Relaxed point defects in CdBe3S4 (I-42m)

Each is one defect in a periodic cell, named by the atoms that it adds and removes. Nearby atoms may have rearranged, and its site needn't be the most stable one. Unless it was free, the lattice is the bulk crystal's, which may come from another functional.

P in place of one S atom (Be18Cd6PS23, charge -1), loosely relaxed in r2SCAN+rVV10:
48
Lattice="2.57 -7.7099 -5.028 2.57 7.7099 -5.028 7.7099 -2.57 5.028" pbc="T T T"
Be 5.124 -2.558 -7.558
S 4.022 -4.007 -6.447
S 6.267 -1.159 -6.397
S 3.989 1.118 -6.392
Cd 2.633 -7.647 -4.954
Be 5.135 -5.149 -5.029
Cd 2.582 -2.605 -5.017
Cd 7.721 -2.558 -5.032
Be 5.137 -0.018 -5.044
S 11.394 -4.01 -3.667
S 6.285 1.123 -3.668
S 4.015 4.023 -3.657
P 4.047 -6.232 -3.62
S 6.298 -3.991 -3.638
S 4.014 -1.131 -3.64
S 9.167 -1.122 -3.639
Be 5.122 -7.685 -2.532
Be 2.599 -5.16 -2.528
Be 7.709 -5.142 -2.508
Be 5.148 -2.572 -2.508
Be 10.29 -2.579 -2.514
Be 2.559 -0.009 -2.511
Be 7.715 0 -2.521
Be 5.145 2.563 -2.542
S 8.835 -8.867 -1.394
S 6.61 -6.587 -1.369
S 3.7 -3.664 -1.368
S 8.849 -3.703 -1.375
S 1.418 -1.444 -1.398
S 6.584 -1.428 -1.379
S 8.833 1.439 -1.384
S 3.709 1.459 -1.426
S 6.572 3.692 -1.398
Cd 5.14 -5.149 -0.051
Be 7.735 -7.71 -0.007
Be 7.708 -2.577 -0.004
Be 2.572 -2.544 -0.01
Cd 5.098 0.003 0.005
Cd 10.275 -0.005 -0.003
Be 7.7 2.571 -0.006
S 8.827 -6.582 1.402
S 6.576 -3.712 1.367
S 3.705 -1.454 1.399
S 8.831 -1.444 1.382
S 6.576 1.435 1.378
Be 7.71 -5.14 2.506
Be 5.144 -2.577 2.5
Be 7.698 -0.012 2.524

P in place of one S atom (Be18Cd6PS23, charge +1), relaxed in r2SCAN+rVV10:
48
Lattice="2.57 -7.7099 -5.028 2.57 7.7099 -5.028 7.7099 -2.57 5.028" pbc="T T T"
Be 5.129 -2.539 -7.604
Be 5.139 2.672 -7.426
S 3.947 -3.985 -6.55
S 6.255 -1.138 -6.403
S 4.019 1.119 -6.417
Be 5.061 -5.205 -5.394
Cd 7.711 -2.56 -5.062
Cd 2.77 -7.509 -4.973
Be 5.116 -0.019 -5.031
Cd 2.572 2.57 -5.024
Cd 7.705 2.565 -4.975
Be 10.329 -0.041 -4.933
Be 5.121 5.211 -4.947
S 11.476 -3.925 -3.712
S 3.963 -1.184 -3.697
S 5.865 -4.418 -3.567
S 9.123 -1.178 -3.61
S 6.252 1.092 -3.647
S 4.004 4.028 -3.637
P 4.295 -5.979 -3.408
Be 2.524 -0.054 -2.588
Be 5.136 2.554 -2.565
Be 7.73 -5.303 -2.454
Be 4.973 -2.564 -2.458
Be 10.291 -2.598 -2.519
Be 7.675 -0.025 -2.509
Be 10.249 2.578 -2.462
Be 7.73 5.127 -2.469
Be 5.254 -7.703 -2.405
S 8.784 -3.748 -1.454
S 3.701 1.375 -1.512
S 6.529 -1.521 -1.447
S 8.807 1.421 -1.375
S 6.542 3.663 -1.366
S 8.875 -8.839 -1.338
S 1.431 -1.407 -1.345
S 6.641 -6.622 -1.239
S 3.662 -3.638 -1.242
Cd 10.214 -5.204 -0.037
Be 7.668 -2.621 -0.036
Cd 5.117 -0.031 -0.042
Be 7.728 2.582 -0.008
S 8.804 -1.474 1.324
S 6.563 1.43 1.339
S 6.577 -3.7 1.423
S 8.832 -6.575 1.472
S 3.731 -1.422 1.464
Be 7.667 -0.031 2.441

P in place of one S atom (Be18Cd6PS23, charge +3), loosely relaxed in r2SCAN+rVV10:
48
Lattice="2.57 -7.7099 -5.028 2.57 7.7099 -5.028 7.7099 -2.57 5.028" pbc="T T T"
Be 5.027 -2.596 -7.758
P 5.481 1 -7.629
Be 8.239 -0.324 -7.2
S 6.286 -0.779 -6.624
S 3.984 -3.945 -6.521
S 3.762 0.831 -6.393
Be 5.364 -4.879 -5.424
Cd 2.6 -7.635 -4.959
Cd 7.762 2.586 -4.957
Cd 7.742 -2.772 -4.865
Be 5.077 -0.014 -4.896
S 11.314 -4.065 -3.767
S 6.073 -4.157 -3.662
S 9.141 -1.142 -3.716
S 6.241 1.155 -3.687
S 4.027 4.081 -3.684
S 3.991 -1.174 -3.634
Be 7.707 -5.243 -2.581
Be 10.089 -2.774 -2.623
Be 2.543 0.024 -2.564
Be 7.719 0.016 -2.579
Be 5.145 2.6 -2.588
Be 5.191 -2.482 -2.514
Be 2.79 -4.597 -2.36
S 6.647 -1.419 -1.463
S 3.72 1.446 -1.48
S 8.826 1.47 -1.483
S 8.927 -8.813 -1.384
S 8.726 -3.796 -1.445
S 6.55 3.725 -1.448
S 6.667 -6.555 -1.297
S 1.462 -1.336 -1.322
S 3.879 -3.467 -1.204
Be 7.712 -2.568 -0.054
Cd 5.167 0.002 -0.11
Be 7.65 2.515 -0.102
Be 7.835 -7.744 0.037
Cd 10.241 -5.126 -0.045
Cd 10.258 0.122 -0.039
Be 2.58 -2.428 0.06
S 8.883 -1.435 1.286
S 6.56 1.407 1.318
S 6.662 -3.673 1.398
S 3.84 -1.435 1.405
S 8.934 -6.595 1.501
Be 7.718 -0.022 2.406
Be 5.259 -2.585 2.529
Be 7.742 -5.061 2.566

P in place of one S atom (Be18Cd6PS23, charge +2, atomic moments summing to 0.6 μB), loosely relaxed in r2SCAN+rVV10:
48
Lattice="2.57 -7.7099 -5.028 2.57 7.7099 -5.028 7.7099 -2.57 5.028" pbc="T T T"
P 5.793 1.317 -7.831
Be 5.159 -2.649 -7.583
Be 7.677 -0.19 -7.281
S 3.975 -4.042 -6.467
S 4.157 0.907 -6.498
S 6.293 -1.368 -6.27
Be 5.409 -4.91 -5.375
Cd 2.677 2.585 -5.152
Cd 2.578 -7.651 -4.979
Be 5.217 -0.152 -4.955
Be 10.292 -0.002 -5.015
Cd 7.791 -2.761 -4.854
S 11.44 -4.093 -3.688
S 6.317 1.099 -3.693
S 4.052 3.993 -3.693
S 6.099 -4.176 -3.615
S 9.224 -1.168 -3.63
S 3.981 -1.135 -3.642
Be 2.614 -4.433 -2.59
Be 10.245 -2.727 -2.6
Be 2.544 0.036 -2.566
Be 5.215 2.555 -2.585
Be 7.676 -5.249 -2.54
Be 5.161 -2.488 -2.52
Be 7.755 -0.003 -2.548
S 8.779 -3.744 -1.457
S 3.761 1.427 -1.465
S 8.884 -8.791 -1.368
S 6.521 -6.616 -1.354
S 6.614 -1.416 -1.44
S 1.415 -1.325 -1.36
S 8.873 1.439 -1.431
S 6.607 3.679 -1.414
S 3.767 -3.457 -1.272
Cd 10.292 -5.097 -0.084
Be 7.713 -2.555 -0.06
Be 7.726 2.514 -0.059
Cd 5.146 -5.084 0.009
Cd 5.139 -0.035 -0.015
Be 2.536 -2.428 0.06
S 8.904 -1.422 1.262
S 8.742 -6.398 1.375
S 6.552 -3.589 1.371
S 6.584 1.421 1.352
S 3.652 -1.354 1.452
Be 7.723 -0.037 2.42
Be 7.632 -4.986 2.528
Be 5.127 -2.526 2.538

P in place of one S atom (Be36Cd12PS47, atomic moments summing to 0.6 μB), loosely relaxed in r2SCAN+rVV10:
96
Lattice="-7.7099 -7.7099 -5.028 7.7099 -7.7099 -5.028 5.14 -5.14 10.056" pbc="T T T"
P 1.518 -13.906 -8.58
Be 0.001 -12.811 -7.514
S -1.13 -14.287 -6.399
S -4.007 -11.405 -6.41
S 1.12 -11.371 -6.362
Be 0.003 -15.417 -5.026
Cd -2.567 -12.845 -5.019
Cd 2.579 -12.842 -5.023
Be -5.124 -10.284 -5.016
Be -0.008 -10.252 -5.001
Be 5.158 -10.266 -5.031
Cd -2.597 -7.704 -5.013
Cd 2.576 -7.713 -5.028
S 4.013 -16.549 -3.651
S 6.307 -9.12 -3.66
S 1.135 -14.292 -3.641
S -1.118 -11.407 -3.63
S 4.035 -11.39 -3.639
S -3.993 -9.176 -3.622
S 1.133 -9.141 -3.628
S -1.129 -6.272 -3.635
S 4.021 -6.264 -3.646
Be 2.579 -15.418 -2.518
Be 0.01 -12.851 -2.512
Be 5.155 -12.844 -2.514
Be -2.556 -10.29 -2.503
Be 2.582 -10.273 -2.512
Be 7.726 -10.27 -2.511
Be -5.097 -7.713 -2.486
Be 0.007 -7.708 -2.5
Be 5.157 -7.698 -2.513
Be -2.566 -5.17 -2.491
Be 2.579 -5.138 -2.514
S 3.704 -19.111 -1.385
S 1.454 -16.866 -1.392
S -1.438 -13.98 -1.383
S 3.715 -13.979 -1.392
S 1.459 -11.725 -1.389
S 6.601 -11.721 -1.388
S -1.428 -8.844 -1.371
S 3.712 -8.829 -1.389
S 8.84 -8.842 -1.372
S 1.454 -6.576 -1.383
S -1.445 -3.696 -1.393
S -3.661 -6.59 -1.34
Be 2.576 -17.982 0.005
Cd 5.152 -15.444 -0.004
Be 2.586 -12.854 -0.01
Be 7.715 -12.855 0.004
Cd 0.008 -10.301 0.005
Cd 5.157 -10.276 -0.011
Be -2.543 -7.716 0.019
Be 2.583 -7.704 -0.005
Cd 0.007 -5.129 -0.008
S 3.681 -16.848 1.399
S 1.449 -13.979 1.369
S 6.582 -13.983 1.386
S -1.451 -11.74 1.38
S 3.715 -11.724 1.37
S 8.84 -11.729 1.393
S 1.455 -8.839 1.369
S 6.584 -8.836 1.393
S -1.426 -6.574 1.385
S 3.701 -6.584 1.391
S 1.45 -3.701 1.391
Be 2.568 -15.408 2.517
Be 7.68 -15.421 2.538
Be 0.008 -12.863 2.489
Be 5.14 -12.851 2.517
Be 10.282 -12.857 2.517
Be -2.577 -10.279 2.491
Be 2.591 -10.281 2.487
Be 7.713 -10.281 2.517
Be 0.016 -7.698 2.49
Be 5.14 -7.709 2.522
Be 2.578 -5.146 2.523
S -1.111 -14.295 3.643
S 9.153 -14.3 3.639
S 1.15 -11.416 3.588
S 6.271 -11.408 3.647
S -1.124 -9.14 3.584
S 4.017 -4.02 3.65
S 4.005 -14.278 3.655
S 4.007 -9.158 3.654
S 1.136 -6.282 3.658
Be -0.036 -10.323 4.885
Cd -2.497 -12.787 5.021
Be 5.141 -10.287 5.035
Cd 7.716 -7.721 5.019
Be 5.134 -5.155 5.024
Cd 2.566 -2.579 5.026
Cd 2.53 -7.763 5.062
S 1.045 -9.24 6.439
S 6.271 -9.154 6.414
S 3.999 -6.289 6.408
Be 5.142 -7.712 7.543
